Relaxed structures: P63/mmc Ti(10-10) on P4/nmm PbClF(001)

6 cells of Ti(10-10) on 5 of PbClF(001), with [0001] along [120]; the film is strained by +4.0% and −1.5% in the plane and −1.6% along its normal. The learned potential PET-MAD placed the film on the substrate, for up to three pairs of terminations. DFT then relaxed up to 6 Å on each side of the interface, with the rest of the substrate held and the rest of the film rigid, and the same atoms of each slab alone.

The interface (Cl30F30Pb30Ti60), relaxed in r2SCAN+rVV10:
150
Lattice="4.0876 8.1752 0 -8.1752 4.0876 0 0 0 46.08" pbc="T T F"
Cl -6.126 4.093 6.595
Cl -2.038 4.093 6.595
Cl -6.126 8.18 6.595
Cl -2.038 8.18 6.595
Cl 2.05 8.18 6.595
Pb -0.006 2.035 7.681
Pb -4.094 6.123 7.681
Pb -0.006 6.123 7.681
Pb -4.094 10.211 7.681
Pb -0.006 10.211 7.681
F 0.001 0.006 9.177
F -2.042 2.047 9.173
F -4.086 4.093 9.177
F 0.001 4.093 9.177
F -6.129 6.135 9.173
F -2.042 6.135 9.173
F 2.046 6.135 9.173
F -4.086 8.181 9.177
F 0.001 8.181 9.177
F -2.042 10.223 9.173
Pb -6.131 4.089 10.659
Pb -2.044 4.089 10.659
Pb 2.044 4.089 10.659
Pb -2.044 8.177 10.659
Pb 2.044 8.177 10.659
Cl -4.088 2.044 11.726
Cl 0 2.044 11.726
Cl -4.088 6.131 11.726
Cl 0 6.131 11.726
Cl -4.088 10.219 11.726
Cl -6.131 4.088 13.867
Cl -2.044 4.088 13.867
Cl 2.044 4.088 13.867
Cl -2.044 8.175 13.867
Cl 2.044 8.175 13.867
Pb -4.088 2.044 14.912
Pb 0 2.044 14.912
Pb -4.088 6.131 14.912
Pb 0 6.131 14.912
Pb -4.088 10.219 14.912
F 0 0 16.394
F -2.044 2.044 16.394
F -4.088 4.088 16.394
F 0 4.088 16.394
F -6.131 6.131 16.394
F -2.044 6.131 16.394
F 2.044 6.131 16.394
F -4.088 8.175 16.394
F 0 8.175 16.394
F -2.044 10.219 16.394
Pb -6.131 4.088 17.875
Pb -2.044 4.088 17.875
Pb 2.044 4.088 17.875
Pb -2.044 8.175 17.875
Pb 2.044 8.175 17.875
Cl -4.088 2.044 18.92
Cl 0 2.044 18.92
Cl -4.088 6.131 18.92
Cl 0 6.131 18.92
Cl -4.088 10.219 18.92
Cl -6.131 4.088 21.061
Cl -2.044 4.088 21.061
Cl 2.044 4.088 21.061
Cl -2.044 8.175 21.061
Cl 2.044 8.175 21.061
Pb 0.045 2.062 22.04
Pb -0.082 6.114 22.027
Pb -4.042 10.266 22.029
Pb -4.116 2.193 22.225
Pb -4.093 5.982 22.29
F -1.973 1.97 23.416
F -0.013 0.007 23.474
F -4.092 4.082 23.525
F 0.067 4.14 23.552
F -2.024 6.353 23.61
F -2.121 10.012 23.601
F 2.02 6.057 23.691
F -6.161 6.294 23.654
F -4.181 8.163 23.903
F 0.039 8.21 23.864
Pb 2.227 8.374 24.804
Pb 1.855 4.053 24.892
Pb -2.063 8.224 24.953
Pb -2.422 2.789 26.766
Pb -5.512 2.794 27.239
Cl 0.621 1.659 27.326
Cl -4.058 5.937 27.399
Cl 3.278 6.779 27.378
Cl 0.259 8.044 27.407
Cl 0.602 4.909 28.116
Ti -0.623 2.941 29.141
Ti -3.253 4.207 29.144
Ti -5.879 5.573 29.094
Ti 1.605 6.961 29.233
Ti -1.244 8.422 29.24
Ti -3.738 9.718 29.17
Ti -0.185 0.219 29.283
Ti -3.544 7.034 29.495
Ti -2.802 1.443 29.707
Ti -0.995 5.7 29.901
Ti -5.634 2.946 30.024
Ti 2.064 4.193 29.951
Ti 0.819 2.116 31.44
Ti -1.902 3.57 31.527
Ti -4.494 5.105 31.482
Ti 3.042 6.399 31.472
Ti 0.177 7.694 31.554
Ti -2.61 8.919 31.576
Ti -1.543 0.867 32.222
Ti 0.561 4.941 32.162
Ti -4.268 2.237 32.253
Ti -6.89 3.585 32.287
Ti -2.124 6.285 32.321
Ti -5.01 7.704 32.325
Ti -0.493 2.911 34.035
Ti -3.218 4.274 34.035
Ti -5.943 5.637 34.035
Ti 1.551 6.999 34.035
Ti -1.174 8.361 34.035
Ti -3.899 9.724 34.035
Ti -0.153 0.186 34.778
Ti -2.878 1.548 34.778
Ti -5.603 2.911 34.778
Ti 1.891 4.274 34.778
Ti -0.834 5.636 34.778
Ti -3.559 6.999 34.778
Ti 0.865 2.235 36.529
Ti -1.861 3.598 36.529
Ti -4.585 4.96 36.529
Ti 2.908 6.322 36.529
Ti 0.183 7.685 36.529
Ti -2.542 9.048 36.529
Ti -1.519 0.872 37.24
Ti -4.244 2.234 37.24
Ti -6.969 3.597 37.24
Ti 0.525 4.959 37.24
Ti -2.2 6.322 37.24
Ti -4.925 7.684 37.24
Ti -0.5 2.918 38.885
Ti -3.225 4.28 38.885
Ti -5.95 5.643 38.885
Ti 1.544 7.005 38.885
Ti -1.181 8.368 38.885
Ti -3.907 9.73 38.885
Ti -0.162 0.191 39.609
Ti -2.887 1.554 39.609
Ti -5.612 2.916 39.609
Ti 1.882 4.279 39.609
Ti -0.843 5.641 39.609
Ti -3.568 7.004 39.609

The strained slab of P63/mmc Ti(10-10) alone (Ti60), relaxed in r2SCAN+rVV10:
60
Lattice="4.0876 8.1752 0 -8.1752 4.0876 0 0 0 24" pbc="T T F"
Ti -0.574 3.229 6.712
Ti -3.299 4.591 6.712
Ti -6.024 5.954 6.712
Ti 1.469 7.316 6.712
Ti -1.256 8.679 6.712
Ti -3.981 10.042 6.712
Ti -0.234 0.504 7.45
Ti -2.959 1.867 7.45
Ti -5.684 3.229 7.45
Ti 1.81 4.591 7.45
Ti -0.915 5.954 7.45
Ti -3.64 7.317 7.45
Ti 0.79 2.549 9.148
Ti -1.936 3.911 9.148
Ti -4.66 5.274 9.148
Ti 2.833 6.636 9.148
Ti 0.108 7.999 9.148
Ti -2.617 9.361 9.148
Ti -1.596 1.186 9.857
Ti -4.321 2.549 9.857
Ti -7.046 3.911 9.857
Ti 0.448 5.274 9.857
Ti -2.277 6.636 9.857
Ti -5.002 7.999 9.857
Ti -0.572 3.228 11.626
Ti -3.297 4.591 11.626
Ti -6.022 5.953 11.626
Ti 1.472 7.316 11.626
Ti -1.253 8.678 11.626
Ti -3.978 10.041 11.626
Ti -0.232 0.503 12.369
Ti -2.957 1.865 12.369
Ti -5.682 3.228 12.369
Ti 1.811 4.59 12.369
Ti -0.914 5.953 12.369
Ti -3.639 7.315 12.369
Ti 0.785 2.552 14.119
Ti -1.94 3.914 14.119
Ti -4.665 5.277 14.119
Ti 2.829 6.639 14.119
Ti 0.104 8.002 14.119
Ti -2.621 9.364 14.119
Ti -1.598 1.188 14.831
Ti -4.323 2.551 14.831
Ti -7.048 3.913 14.831
Ti 0.446 5.276 14.831
Ti -2.279 6.638 14.831
Ti -5.004 8.001 14.831
Ti -0.58 3.234 16.475
Ti -3.305 4.597 16.475
Ti -6.03 5.959 16.475
Ti 1.464 7.322 16.475
Ti -1.261 8.684 16.475
Ti -3.986 10.047 16.475
Ti -0.241 0.508 17.2
Ti -2.966 1.871 17.2
Ti -5.691 3.233 17.2
Ti 1.803 4.596 17.2
Ti -0.922 5.958 17.2
Ti -3.647 7.321 17.2
